Relaxed surfaces of Hf6O11F2 (P-1)

Miller indices refer to the conventional cell with roughly a = 5.1 Å, b = 5.2 Å, c = 16.8 Å, alpha = 83.8°, beta = 91.0°, gamma = 89.4°. A slab's termination, or an adsorbate's site, needn't be the most stable one. Unless it was free, the lattice is the bulk crystal's, which may come from another functional.

A (110) slab (12 F, 36 Hf and 66 O atoms), relaxed in r2SCAN:
114
Lattice="7.3055 0 0 1.6683 16.4385 0 0 0 26.976" pbc="T T F"
F 4.286 7.718 7.584
O 2.793 14.46 7.633
O 2.391 11.951 8.006
O 6.174 13.891 7.97
Hf 8.286 13.549 8.066
O 5.3 11.296 8.237
Hf 4.234 12.947 8.358
O 8.042 15.424 8.713
O 0.214 1.427 8.857
Hf 2.754 16.138 9.007
O 3.028 0.624 9.093
O 1.954 7.144 9.201
Hf 3.88 7.351 9.434
O 7.606 10.372 9.445
Hf 6.104 15.537 9.369
O 5.438 5.956 9.554
F 5.866 8.462 9.567
O 4.306 14.533 9.738
O 0.69 4.906 9.91
Hf 7.414 6.759 9.867
F 3.552 9.475 9.851
Hf 2.051 11.042 9.861
O 8.438 12.977 9.927
Hf 5.752 10.557 10.001
O 5.301 3.104 10.183
O 3.968 12.066 10.247
O 5.08 0.606 10.626
Hf 3.508 2.174 10.552
Hf 6.894 1.847 10.686
O 2.221 16.259 10.902
O 1.528 2.449 11.06
O 3.291 4.241 11.065
O 6.511 14.55 11.165
Hf 5.228 4.878 11.331
F 8.035 8.282 11.265
O 4.073 6.996 11.47
O 6.198 12.012 11.536
Hf 1.359 4.457 11.707
Hf 4.573 13.543 11.685
O 6.98 6.152 11.811
O 1.612 11.252 11.816
F 5.722 9.576 11.901
Hf 7.987 13.189 11.945
O 6.789 3.55 12.181
O 2.634 13.783 12.175
O 4.519 15.56 12.353
O 3.793 1.71 12.465
Hf 6.465 16.239 12.585
O 6.613 0.98 12.773
Hf 2.556 15.829 12.897
O 1.901 6.05 13.118
O 3.922 10.823 13.134
Hf 7.617 7.545 13.212
F 2.289 8.658 13.271
O 7.932 14.878 13.27
O 4.597 5.194 13.351
Hf 3.928 7.192 13.437
Hf 5.795 11.151 13.539
O 5.126 13.149 13.625
O 1.791 3.466 13.706
F 7.434 9.686 13.705
O 5.801 7.521 13.842
Hf 2.106 10.799 13.764
O 7.822 12.294 13.858
Hf 7.167 2.515 14.079
O 1.441 0.926 14.203
Hf 3.258 2.104 14.391
O 4.262 0.195 14.511
O 5.204 2.784 14.623
O 7.089 4.561 14.801
O 2.934 14.794 14.795
Hf 1.736 5.155 15.031
F 4.001 8.768 15.075
O 0.805 7.092 15.16
O 2.743 12.191 15.165
Hf 5.15 4.801 15.291
Hf 8.364 13.887 15.269
O 3.525 6.332 15.44
O 5.65 11.348 15.506
Hf 4.495 13.466 15.645
F 1.688 10.062 15.711
O 3.212 3.794 15.811
O 6.432 14.103 15.911
O 8.195 15.895 15.916
O 7.502 2.084 16.074
Hf 1.161 0.059 16.29
O 2.974 1.3 16.35
Hf 6.215 16.17 16.424
O 5.755 6.277 16.729
O 4.421 15.24 16.793
O 1.285 5.367 17.049
Hf 3.971 7.787 16.975
Hf 7.672 7.302 17.115
F 6.171 8.869 17.125
Hf 2.309 11.585 17.109
O 1.728 13.438 17.066
O 5.417 3.811 17.238
F 3.857 9.881 17.409
O 4.285 12.388 17.422
O 2.117 7.972 17.531
Hf 5.843 10.993 17.542
Hf 3.619 2.807 17.607
O 7.769 11.2 17.775
O 5.027 1.281 17.883
Hf 6.969 2.206 17.969
O 0.535 0.478 18.119
O 1.681 2.92 18.263
Hf 5.488 5.396 18.618
O 4.422 7.048 18.739
Hf 1.437 4.795 18.91
O 3.549 4.453 19.006
O 7.332 6.393 18.97
O 6.93 3.884 19.343
F 5.437 10.626 19.392

A (110) slab (20 F, 60 Hf and 110 O atoms), relaxed in r2SCAN:
190
Lattice="7.3055 0 0 1.6683 16.4385 0 0 0 34.2381" pbc="T T F"
F 4.317 7.679 7.558
O 2.776 14.467 7.623
O 2.361 11.954 7.988
O 6.159 13.885 7.973
Hf 8.265 13.556 8.056
O 5.264 11.286 8.212
Hf 4.21 12.949 8.332
O 8.023 15.438 8.697
O 0.215 1.442 8.878
Hf 2.741 16.149 9.002
O 3.018 0.622 9.116
O 1.975 7.109 9.178
Hf 3.901 7.319 9.407
O 7.573 10.377 9.415
Hf 6.098 15.546 9.383
O 5.471 5.927 9.539
F 5.843 8.454 9.583
O 4.29 14.529 9.719
F 3.527 9.457 9.829
Hf 2.021 11.033 9.847
O 0.739 4.853 9.93
Hf 7.44 6.688 9.854
O 8.423 12.979 9.917
Hf 5.718 10.54 9.966
O 5.301 3.09 10.202
O 3.931 12.062 10.215
Hf 3.506 2.16 10.603
O 5.073 0.599 10.657
Hf 6.889 1.84 10.715
O 2.186 16.239 10.894
O 1.53 2.406 11.126
O 3.293 4.211 11.103
F 8.006 8.274 11.235
O 6.496 14.543 11.167
Hf 5.236 4.857 11.347
O 4.083 6.92 11.436
O 6.162 11.997 11.5
Hf 4.536 13.542 11.629
Hf 1.367 4.436 11.765
O 7.021 6.11 11.803
O 1.561 11.239 11.799
F 5.642 9.591 11.923
Hf 7.957 13.182 11.926
O 6.792 3.526 12.203
O 2.609 13.781 12.175
O 4.496 15.577 12.314
O 3.828 1.725 12.522
Hf 6.443 16.236 12.63
O 6.624 0.962 12.812
Hf 2.545 15.838 12.878
O 1.913 6.038 13.148
O 3.855 10.961 13.083
Hf 7.647 7.534 13.187
F 2.317 8.679 13.21
O 7.926 14.851 13.3
O 4.64 5.159 13.366
Hf 3.944 7.144 13.397
Hf 5.751 11.148 13.487
O 5.154 13.195 13.544
F 7.405 9.693 13.743
O 1.799 3.468 13.767
O 5.826 7.481 13.782
Hf 2.07 10.814 13.772
O 7.754 12.266 13.831
Hf 7.189 2.523 14.119
O 1.481 0.915 14.21
O 4.237 0.163 14.538
Hf 3.299 2.126 14.465
O 5.242 2.776 14.705
O 7.088 4.575 14.802
O 2.955 14.811 14.79
F 4.111 8.799 14.975
Hf 1.727 5.182 15.132
O 0.842 7.181 15.142
O 2.622 12.279 15.195
Hf 8.331 13.839 15.241
Hf 5.162 4.811 15.353
O 3.577 6.351 15.379
O 5.323 11.449 15.435
Hf 4.466 13.462 15.475
F 1.984 9.878 15.666
O 3.245 3.837 15.829
O 6.403 14.08 15.808
O 8.249 15.875 15.912
O 0.291 2.059 16.102
Hf 1.204 0.089 16.207
O 3.056 1.297 16.443
Hf 6.299 16.128 16.49
O 5.728 6.386 16.789
Hf 4.131 7.833 16.813
F 6.123 8.989 16.802
O 7.629 11.341 16.77
O 4.401 15.164 16.892
O 1.049 5.442 17.058
Hf 7.739 7.489 17.076
Hf 2.234 11.49 17.162
O 1.618 13.537 17.18
O 5.572 3.814 17.346
F 3.85 9.99 17.436
Hf 5.841 11.145 17.425
O 4.245 12.593 17.449
O 2.344 7.638 17.469
Hf 3.673 2.851 17.748
O 5.249 1.244 17.795
Hf 7.1 2.451 18.031
O 0.708 0.482 18.136
O 1.724 3.104 18.326
O 3.569 4.899 18.43
O 6.727 15.142 18.41
F 7.988 9.101 18.572
Hf 5.506 5.517 18.763
O 4.65 7.53 18.803
O 6.396 12.628 18.859
Hf 4.811 14.168 18.885
Hf 1.641 5.14 18.997
O 7.351 6.7 19.043
O 1.825 11.798 19.096
Hf 8.246 13.797 19.106
F 5.862 10.18 19.263
O 7.018 4.168 19.449
O 2.884 14.404 19.436
O 4.731 16.203 19.533
O 4.067 2.377 19.7
Hf 5.005 0.415 19.773
O 6.823 1.625 20.028
Hf 1.115 0.018 20.119
O 2.219 6.713 20.407
Hf 7.903 8.165 20.466
F 2.567 9.286 20.495
O 4.147 11.498 20.456
O 8.173 15.511 20.471
O 4.819 5.784 20.694
Hf 4.221 7.831 20.751
Hf 6.029 11.834 20.841
O 2.047 4.128 20.938
O 5.333 13.82 20.872
F 7.656 10.3 21.028
Hf 2.326 11.445 21.051
O 8.059 12.941 21.09
O 6.117 8.018 21.155
O 1.681 1.578 21.426
Hf 7.428 3.141 21.36
Hf 3.529 2.743 21.608
O 4.476 0.816 21.716
O 5.477 3.402 21.924
O 3.181 15.453 22.035
O 7.364 5.198 22.063
Hf 2.016 5.797 22.312
F 4.33 9.388 22.315
O 1.106 7.74 22.439
O 2.951 12.868 22.435
Hf 8.605 14.543 22.473
Hf 5.436 5.437 22.61
O 3.811 6.982 22.738
O 5.89 12.059 22.802
Hf 4.737 14.122 22.891
F 1.967 10.705 23.003
O 6.774 0.134 23.112
O 3.476 4.436 23.071
O 6.679 14.768 23.135
O 0.481 2.74 23.344
Hf 1.415 0.7 23.523
Hf 4.799 0.381 23.635
O 3.231 1.942 23.581
O 6.042 6.917 24.023
O 4.672 15.889 24.036
O 1.55 6 24.321
Hf 4.255 8.439 24.272
O 1.928 14.126 24.308
Hf 7.952 7.946 24.391
F 6.446 9.522 24.409
Hf 2.533 12.291 24.384
O 5.682 4.45 24.519
F 4.13 10.525 24.655
O 4.501 13.052 24.699
O 2.4 8.602 24.823
Hf 6.072 11.66 24.831
Hf 3.874 3.433 24.855
O 5.286 1.919 25.122
O 7.998 11.87 25.06
Hf 7.232 2.83 25.236
O 0.783 1.098 25.36
O 1.949 3.541 25.541
Hf 5.763 6.03 25.906
O 4.708 7.693 26.026
Hf 1.707 5.423 26.182
O 7.611 7.025 26.25
O 3.814 5.094 26.265
O 7.197 4.512 26.615
F 5.656 11.299 26.68

A (-112) slab (16 F, 48 Hf and 88 O atoms), relaxed in r2SCAN with the first 68 atoms held:
152
Lattice="7.294 0 0 1.2384 17.334 0 0 0 29.5171" pbc="T T F"
O 4.078 17.027 11.775
Hf 0.9 0.382 11.912
O 6.342 1.591 11.863
Hf 7.883 14.558 11.942
O 2.44 13.349 11.99
O 5.942 15.248 12.078
O 3.847 4.298 12.183
Hf 4.785 0.065 12.266
O 7.787 9.529 12.288
O 7.031 12.647 12.479
Hf 5.74 3.404 12.808
F 2.149 7.222 12.811
F 4.705 8.299 12.845
O 7.932 16.564 12.905
O 5.883 5.571 12.973
Hf 2.313 3.101 13.148
O 4.169 1.896 13.215
Hf 3.943 6.202 13.234
O 2.618 11.053 13.159
Hf 0.524 5.858 13.411
O 0.36 3.728 13.457
O 3.565 14.94 13.602
O 1.446 1.197 13.701
O 4.65 12.41 13.845
Hf 4.486 10.279 13.891
O 2.392 5.084 14.143
Hf 1.068 9.935 14.068
O 8.135 14.241 14.087
Hf 2.697 13.037 14.154
O 6.422 10.566 14.329
O 5.611 16.907 14.398
F 7.6 7.838 14.457
F 2.861 8.915 14.492
Hf 6.565 12.733 14.494
O 5.274 3.49 14.823
O 4.517 6.608 15.014
Hf 7.519 16.072 15.036
O 1.163 11.839 15.119
O 6.362 0.889 15.224
O 2.57 2.788 15.312
Hf 4.421 1.579 15.361
O 5.962 14.546 15.439
Hf 4.111 15.755 15.391
O 2.17 16.445 15.527
O 7.369 5.495 15.632
Hf 1.013 1.262 15.715
O 4.015 10.726 15.737
O 3.259 13.844 15.928
Hf 1.968 4.601 16.257
F 5.671 8.419 16.259
F 0.933 9.496 16.294
O 2.921 0.427 16.353
O 2.111 6.768 16.422
Hf 5.835 4.297 16.597
O 6.14 12.25 16.608
O 0.397 3.093 16.664
Hf 7.465 7.399 16.683
O 3.882 4.924 16.906
Hf 4.046 7.055 16.86
O 4.967 2.394 17.149
O 7.087 16.137 17.051
Hf 8.008 11.476 17.34
O 8.172 13.606 17.294
Hf 4.59 11.132 17.517
O 4.363 15.438 17.536
O 5.914 6.281 17.592
Hf 6.219 14.233 17.603
O 2.649 11.763 17.778
O 5.836 14.785 7.555
O 5.592 1.067 7.907
O 2.43 14.328 8.012
Hf 7.617 13.962 8.237
O 2.696 0.408 8.337
Hf 5.875 16.784 8.442
F 6.042 5.091 8.501
O 7.837 15.955 8.496
O 6.191 12.412 8.553
Hf 4.392 13.476 8.63
O 0.468 3.102 8.914
O 3.328 11.852 8.975
Hf 2.509 16.285 8.961
O 4.634 7.019 9.141
O 2.466 4.561 9.313
F 0.956 7.11 9.329
Hf 2.259 2.276 9.376
O 4.232 2.864 9.45
O 4.306 15.398 9.532
Hf 6.101 1.993 9.595
Hf 0.521 5.059 9.746
O 6.323 9.675 9.744
O 0.624 0.723 9.828
Hf 4.378 5.027 9.851
O 5.061 0.148 10.247
O 7.512 13.746 10.153
Hf 4.797 8.468 10.406
O 2.908 9.285 10.447
O 1.065 11.091 10.353
Hf 0.84 9.008 10.476
Hf 6.435 11.744 10.616
O 6.102 4.067 10.71
O 4.688 13.126 10.664
Hf 3.04 11.497 10.903
O 2.084 15.725 10.929
F 6.585 7.536 11.137
F 3.862 6.607 11.218
O 1.945 2.256 11.328
O 1.058 5.333 11.559
O 4.856 10.679 11.605
Hf 4.006 14.868 11.633
O 0.645 0.729 17.904
F 3.885 9.073 17.907
Hf 2.784 13.909 17.903
F 6.397 10.168 17.967
O 1.504 4.761 18.247
O 0.63 8.005 18.472
Hf 3.769 17.298 18.563
O 6.142 4.011 18.698
O 4.72 13.028 18.668
O 2.641 2.067 18.78
Hf 0.704 2.836 18.941
O 2.077 15.626 18.86
Hf 7.624 17.048 18.93
O 4.478 0.353 19.001
O 3.675 6.643 18.992
Hf 4.632 2.525 19.128
O 7.552 11.987 19.202
O 6.568 14.989 19.42
Hf 5.48 5.805 19.592
O 6.429 1.682 19.724
F 4.464 10.711 19.713
Hf 2.127 5.418 20.027
F 1.949 9.832 19.966
O 2.495 13.357 19.991
O 4.094 4.361 20.199
O 7.394 6.103 20.343
O 5.618 7.829 20.333
Hf 7.657 8.16 20.363
Hf 3.721 8.691 20.491
O 3.459 16.949 20.512
O 1.332 3.686 20.576
Hf 4.269 12.562 20.722
Hf 2.393 15.34 20.86
O 2.159 7.375 20.997
Hf 8.124 12.058 20.994
O 7.867 16.39 21.009
O 6.183 12.743 21.336
Hf 6.478 14.857 21.324
F 7.404 10.149 21.488
O 4.356 14.498 21.472
F 2.751 11.836 21.931
O 8.227 14.006 21.88
O 4.047 9.488 22.052

A (1-10) slab (20 F, 60 Hf and 110 O atoms), relaxed in r2SCAN:
190
Lattice="7.294 0 0 1.4885 16.4558 0 0 0 31.9147" pbc="T T F"
F 4.752 10.037 6.039
O 4.353 0.094 7.718
O 4.07 2.955 7.662
O 7.596 5.138 7.704
F 4.351 7.945 7.658
O 6.618 11.116 7.732
O 6.263 14.043 7.668
O 3.769 5.409 7.828
O 3.442 13.374 7.764
O 0.959 2.481 7.919
O 7.034 8.46 7.901
Hf 5.041 9.857 7.912
Hf 5.561 4.442 8.031
Hf 7.648 15.571 8.038
O 2.411 15.946 8.017
Hf 2.216 4.009 8.195
Hf 1.045 10.125 8.203
O 3.079 10.477 8.25
Hf 4.39 15.06 8.169
F 2.088 7.929 8.629
Hf 7.575 6.804 8.936
O 1.209 12.134 8.932
O 6.265 0.842 9.105
O 5.734 6.169 9.095
Hf 4.357 1.59 9.245
Hf 6.582 12.696 9.247
Hf 0.949 1.199 9.431
Hf 3.76 6.801 9.398
Hf 3.155 12.359 9.419
O 2.788 0.166 9.733
O 5.542 3.444 9.672
O 2.005 5.521 9.66
O 5.001 11.302 9.703
O 7.581 14.619 9.704
O 2.597 2.859 9.855
F 4.949 8.703 9.899
O 4.702 13.993 9.881
O 7.857 9.82 9.989
F 7.643 7.46 11.037
O 4.306 6.226 11.148
F 2.837 8.406 11.104
O 0.419 2.294 11.181
O 2.516 13.555 11.171
O 4.849 1.553 11.303
O 2.69 10.955 11.299
O 7.025 12.746 11.319
O 2.088 16.141 11.271
O 7.301 4.828 11.443
Hf 1.888 3.935 11.535
Hf 3.987 15.162 11.498
Hf 4.592 10.019 11.574
Hf 5.803 3.412 11.727
Hf 7.919 14.668 11.706
Hf 1.203 9.577 11.769
O 5.985 15.32 12.01
O 3.865 3.925 12.169
O 6.507 10.063 12.163
O 4.697 11.881 12.521
O 2.588 0.516 12.618
O 2.069 5.757 12.593
F 5.663 7.315 12.928
Hf 0.666 1.096 12.969
Hf 4.024 5.835 13.035
Hf 7.409 6.2 12.986
Hf 2.747 12.378 12.971
Hf 4.547 0.675 13.137
Hf 6.628 11.963 13.172
O 1.533 3.046 13.326
O 3.967 9.393 13.334
O 3.619 14.317 13.318
O 1.222 10.903 13.419
O 7.935 16.107 13.408
O 6.095 2.23 13.462
O 5.842 4.831 13.46
F 1.002 8.249 13.465
O 8.176 13.5 13.472
O 3.925 1.916 14.815
O 0.673 5.896 14.81
F 3.845 7.121 14.823
O 5.987 13.193 14.813
O 3.58 4.529 14.945
O 6.129 10.606 14.872
O 5.612 15.768 14.886
O 1.18 1.084 14.958
O 3.274 12.348 14.95
Hf 5.465 3.467 15.119
Hf 7.518 14.751 15.119
F 6.357 8.12 15.176
Hf 4.568 9.211 15.187
Hf 2.078 3.022 15.29
Hf 7.987 9.597 15.277
Hf 4.118 14.306 15.301
O 2.661 9.689 15.682
O 2.18 14.878 15.692
O 7.417 3.507 15.779
O 8.159 11.513 16.136
O 6.102 0.142 16.223
O 5.621 5.331 16.233
Hf 4.164 0.714 16.614
Hf 7.589 5.422 16.638
Hf 6.204 11.998 16.625
Hf 3.714 5.808 16.727
F 1.925 6.899 16.739
Hf 0.764 0.269 16.796
Hf 2.817 11.553 16.796
O 5.008 2.672 16.965
O 2.153 4.413 17.043
O 4.702 10.491 16.97
O 7.102 13.936 16.957
O 4.159 15.708 17.029
O 2.295 1.827 17.102
F 4.437 7.899 17.092
O 7.61 9.124 17.105
O 4.357 13.104 17.1
O 7.4 1.52 18.443
F 7.28 6.771 18.45
O 7.06 4.117 18.495
O 2.441 10.189 18.455
O 2.187 12.79 18.452
O 1.836 15.369 18.507
O 4.664 0.702 18.596
O 4.315 5.626 18.581
O 6.75 11.974 18.588
Hf 1.654 3.057 18.743
Hf 3.735 14.345 18.777
Hf 5.535 2.641 18.944
Hf 0.874 8.819 18.929
Hf 4.258 9.185 18.879
Hf 7.616 13.924 18.945
F 2.619 7.705 18.987
O 6.213 9.263 19.321
O 5.694 14.504 19.297
O 3.586 3.138 19.393
O 4.417 11.095 19.746
O 1.775 4.957 19.752
O 3.786 16.156 19.905
Hf 7.079 5.443 20.145
Hf 0.363 0.352 20.209
Hf 2.479 11.608 20.188
Hf 3.69 5 20.341
Hf 6.394 11.085 20.38
Hf 5.783 16.313 20.417
O 0.981 10.192 20.471
O 1.258 2.274 20.596
O 5.593 4.065 20.616
O 3.434 13.467 20.612
O 7.683 15.335 20.643
O 5.767 1.465 20.744
O 7.863 12.726 20.734
F 5.445 6.613 20.81
O 3.976 8.794 20.767
F 7.933 7.56 20.878
O 7.719 5.199 21.926
O 3.58 1.027 22.034
F 3.333 6.317 22.015
O 5.685 12.16 22.06
O 0.701 0.401 22.211
O 3.282 3.718 22.211
O 2.74 11.576 22.243
O 5.495 14.854 22.182
O 6.278 9.499 22.255
Hf 5.128 2.661 22.496
Hf 4.523 8.219 22.516
Hf 7.333 13.821 22.484
Hf 1.7 2.324 22.668
Hf 3.925 13.429 22.67
O 2.548 8.851 22.82
O 2.017 14.178 22.81
O 7.073 2.886 22.983
Hf 8.001 8.216 22.979
F 6.194 7.09 23.286
O 5.203 4.542 23.665
Hf 7.237 4.895 23.712
Hf 6.066 11.011 23.72
Hf 5.381 16.415 23.746
Hf 2.721 10.578 23.884
O 7.36 15.529 23.897
Hf 2.123 15.904 23.876
Hf 3.241 5.162 24.003
O 1.248 6.56 24.014
O 7.323 12.539 23.996
O 4.514 9.611 24.087
O 2.019 0.977 24.247
O 4.84 1.646 24.151
O 1.664 3.904 24.183
O 7.98 9.881 24.211
O 3.929 14.926 24.197
F 3.931 7.075 24.257
O 4.212 12.065 24.252
F 3.53 4.983 25.876

A (10-2) slab (12 F, 36 Hf and 66 O atoms), relaxed in r2SCAN:
114
Lattice="5.2493 0 0 2.179 19.1969 0 0 0 29.1707" pbc="T T F"
F 2.999 7.432 7.253
F 2.547 10.279 7.414
O 2.579 2.398 7.566
O 1.966 13.43 8.131
Hf 2.618 0.576 8.34
O 3.479 18.336 8.287
Hf 1.85 11.567 8.654
O 3.758 5.03 8.944
Hf 2.649 6.864 9.017
Hf 2.377 3.591 9.143
O 1.247 5.327 9.07
O 4.38 0.392 9.279
O 5.411 11.446 9.598
O 6.314 15.887 9.583
Hf 2.198 17.64 9.727
O 1.817 1.512 9.802
O 1.443 8.18 9.835
Hf 2.357 14.365 9.834
O 3.544 16.045 9.924
O 2.91 12.145 10.175
O 4.187 7.175 10.345
O 3.897 3.053 10.543
Hf 4.981 5.106 10.584
Hf 5.345 1.53 10.866
O 1.131 3.536 10.935
O 6.073 13.793 11.129
O 5.612 17.77 11.051
Hf 4.635 12.202 11.231
Hf 5.048 15.765 11.324
O 2.922 18.694 11.253
Hf 5.579 8.214 11.436
O 3.61 14.075 11.598
F 1.743 9.881 11.671
F 4.362 10.021 11.736
O 0.942 6.295 11.832
O 3.484 5.078 12.029
O 3.86 1.105 12.324
Hf 2.791 3.095 12.424
Hf 4.601 18.728 12.478
O 1.315 1.531 12.627
O 6.742 15.718 12.64
F 5.969 11.907 12.783
O 4.064 16.725 12.877
F 3.237 11.896 12.977
Hf 1.889 13.734 13.103
O 3.812 7.84 13.177
Hf 2.396 6.27 13.326
O 1.28 8.204 13.462
Hf 2.779 9.741 13.46
O 1.711 4.25 13.68
O 4.342 3.076 13.757
O 6.174 18.277 14.009
Hf 5.047 1.05 14.146
Hf 2.421 16.734 14.166
O 5.575 13.927 14.256
O 3.445 18.707 14.35
O 2.975 14.67 14.504
O 4.437 9.821 14.666
O 3.967 5.784 14.821
O 1.837 10.564 14.915
Hf 5.435 4.244 15.025
Hf 4.992 7.757 15.005
O 1.238 6.214 15.161
O 0.892 2.218 15.414
O 3.522 1.044 15.491
Hf 4.633 14.75 15.711
O 6.133 16.287 15.708
Hf 5.016 18.22 15.845
O 3.6 16.651 15.993
Hf 5.524 10.757 16.068
F 4.175 12.595 16.193
O 3.348 7.766 16.294
F 1.444 12.584 16.388
O 3.918 3.763 16.544
O 5.919 8.773 16.53
Hf 2.442 2.199 16.746
Hf 2.811 5.763 16.693
O 1.373 4.189 16.847
O 1.749 0.216 17.142
O 6.471 18.196 17.339
F 3.05 14.47 17.435
F 5.669 14.61 17.5
O 3.802 10.416 17.572
Hf 7.083 16.277 17.735
Hf 2.365 8.726 17.847
O 4.49 5.797 17.918
Hf 2.778 12.289 17.939
O 1.339 10.698 18.041
O 1.8 6.721 18.119
O 4.103 1.758 18.236
Hf 5.138 3.764 18.305
Hf 0.252 0.188 18.587
O 1.336 2.241 18.628
O 3.225 17.316 18.826
O 4.503 12.346 18.996
O 3.869 8.446 19.247
Hf 5.055 10.126 19.337
O 5.969 16.311 19.336
O 3.417 3.782 19.369
Hf 5.214 6.851 19.444
O 1.099 8.604 19.588
O 2.002 13.045 19.573
O 0.853 4.902 19.892
Hf 2.856 1.703 20.028
O 6.165 19.164 20.101
O 1.475 0.264 20.227
Hf 4.763 17.627 20.154
Hf 5.563 12.923 20.517
Hf 2.615 4.718 20.831
O 3.933 6.155 20.884
O 5.446 11.061 21.04
O 2.655 2.896 21.605
F 4.865 14.212 21.757
F 4.413 17.059 21.917

A (10-2) slab (20 F, 60 Hf and 110 O atoms), relaxed in r2SCAN:
190
Lattice="5.2493 0 0 2.179 19.1969 0 0 0 37.825" pbc="T T F"
F 3.004 7.404 7.269
F 2.535 10.274 7.4
O 2.563 2.377 7.611
O 1.952 13.429 8.126
O 3.478 18.326 8.316
Hf 2.62 0.559 8.387
Hf 1.85 11.565 8.644
O 3.767 4.998 8.968
Hf 2.667 6.825 9.032
O 1.254 5.299 9.114
Hf 2.382 3.564 9.192
O 4.394 0.392 9.307
O 5.421 11.424 9.602
O 6.31 15.885 9.588
Hf 2.352 14.36 9.83
Hf 2.192 17.639 9.753
O 1.834 1.487 9.864
O 1.465 8.132 9.866
O 3.538 16.035 9.925
O 2.922 12.138 10.158
O 4.202 7.143 10.361
O 3.908 3.044 10.583
Hf 4.982 5.073 10.62
Hf 5.347 1.516 10.916
O 1.138 3.514 10.988
O 6.069 13.778 11.123
O 5.592 17.77 11.053
Hf 4.639 12.192 11.228
Hf 5.04 15.763 11.32
O 2.903 18.678 11.295
Hf 5.591 8.18 11.454
O 3.605 14.062 11.596
F 1.749 9.862 11.675
F 4.371 9.993 11.731
O 0.925 6.257 11.888
O 3.466 5.056 12.058
O 3.847 1.106 12.349
Hf 2.791 3.068 12.478
Hf 4.602 18.73 12.509
O 6.75 15.707 12.615
O 1.3 1.514 12.689
F 5.979 11.891 12.782
O 4.066 16.712 12.879
F 3.247 11.877 12.966
Hf 1.893 13.727 13.093
O 3.832 7.808 13.183
Hf 2.402 6.239 13.357
Hf 2.816 9.713 13.442
O 1.308 8.185 13.468
O 4.379 3.074 13.77
O 1.742 4.207 13.78
O 6.164 18.282 13.993
Hf 2.413 16.753 14.124
Hf 5.009 1.027 14.207
O 5.562 13.915 14.229
O 3.443 18.683 14.373
O 2.975 14.661 14.5
O 4.48 9.809 14.645
O 3.974 5.772 14.863
O 1.9 10.528 14.919
Hf 5.02 7.747 14.994
Hf 5.424 4.221 15.092
O 1.245 6.211 15.191
O 3.345 1.094 15.393
O 0.753 2.169 15.563
O 6.073 16.264 15.596
Hf 4.63 14.726 15.697
Hf 5.004 18.227 15.892
Hf 5.571 10.792 16.026
O 3.538 16.62 15.994
F 4.247 12.593 16.168
O 3.376 7.773 16.275
F 1.552 12.612 16.291
O 5.957 8.774 16.509
O 3.849 3.78 16.58
Hf 2.818 5.741 16.713
Hf 2.403 2.225 16.784
O 6.836 18.406 16.843
O 1.335 4.211 16.911
O 1.908 0.177 17.292
F 3.119 14.48 17.448
F 5.819 14.568 17.497
Hf 1.862 16.336 17.464
O 3.859 10.43 17.559
Hf 2.406 8.838 17.709
O 1.35 10.754 17.925
Hf 2.806 12.291 17.915
O 4.436 5.771 17.998
O 1.826 6.813 18.129
O 3.985 1.798 18.254
O 5.367 16.9 18.25
Hf 0.185 0.251 18.421
Hf 5.014 3.742 18.424
O 1.246 2.206 18.618
O 4.578 12.419 18.947
O 2.818 17.366 18.878
O 3.971 8.382 19.207
Hf 5.453 6.846 19.401
Hf 5.033 10.337 19.404
O 1.232 8.79 19.571
O 2.029 12.885 19.575
O 3.392 3.775 19.696
O 0.782 4.817 19.827
Hf 4.59 17.494 19.91
O 6.046 19.031 19.9
Hf 2.811 1.75 20.116
O 1.358 0.158 20.266
F 6.827 15.217 20.328
Hf 5.534 13.449 20.361
F 4.278 15.305 20.377
O 3.309 10.411 20.533
O 3.883 6.377 20.914
Hf 2.815 8.363 21.042
O 5.81 11.379 20.983
Hf 2.399 4.847 21.112
O 1.368 6.808 21.245
O 4.51 1.814 21.316
O 1.841 2.815 21.55
F 5.845 17.173 21.534
F 3.149 17.192 21.657
O 3.859 13.165 21.831
Hf 7.075 18.993 21.799
Hf 2.393 11.558 21.933
Hf 2.766 15.059 22.128
O 6.573 13.521 22.229
O 4.464 8.419 22.262
O 1.873 9.494 22.432
O 3.972 4.377 22.634
Hf 5.043 6.368 22.733
Hf 5.446 2.841 22.831
O 3.318 0.06 22.906
O 1.243 4.816 22.962
O 0.737 0.779 23.18
O 4.422 15.124 23.325
O 3.954 11.102 23.452
Hf 5.458 9.561 23.618
O 1.834 15.87 23.596
Hf 4.984 13.032 23.701
O 6.481 11.503 23.832
O 3.475 6.381 24.045
O 6.088 7.514 24.055
Hf 2.401 0.875 24.383
O 3.909 2.403 24.357
Hf 2.815 4.349 24.468
O 1.386 2.78 24.642
Hf 5.503 16.058 24.733
O 3.33 13.073 24.946
F 4.149 17.908 24.859
F 6.667 17.894 25.043
O 3.917 9.074 25.137
O 5.896 14.078 25.21
Hf 2.427 7.52 25.347
Hf 2.795 11.055 25.316
O 1.37 9.482 25.476
O 1.752 5.532 25.767
O 4.293 4.331 25.937
F 0.846 0.595 26.094
F 3.469 0.726 26.15
O 3.791 15.723 26.229
Hf 4.876 2.408 26.371
O 4.493 11.107 26.53
Hf 2.356 14.022 26.505
Hf 2.757 17.593 26.597
O 6.577 16.006 26.702
O 4.079 7.074 26.837
O 1.804 12.015 26.772
Hf 5.119 9.072 26.909
Hf 5.485 5.515 27.205
O 1.31 7.544 27.242
O 1.015 3.445 27.464
O 4.474 17.647 27.667
O 3.858 13.75 27.9
O 3.753 2.456 27.959
O 3.383 9.101 27.961
Hf 5.045 15.425 27.995
Hf 5.205 12.146 28.072
O 6.336 13.9 28.237
O 7.224 18.361 28.223
O 6.073 10.196 28.518
Hf 2.835 7.024 28.633
O 3.963 5.289 28.711
Hf 2.55 3.763 28.793
O 1.45 5.59 28.857
Hf 5.547 18.22 29.181
Hf 2.598 10.029 29.438
O 3.918 11.459 29.509
O 5.444 16.356 29.699
O 2.655 8.211 30.214
F 2.682 0.314 30.425
F 2.214 3.184 30.556
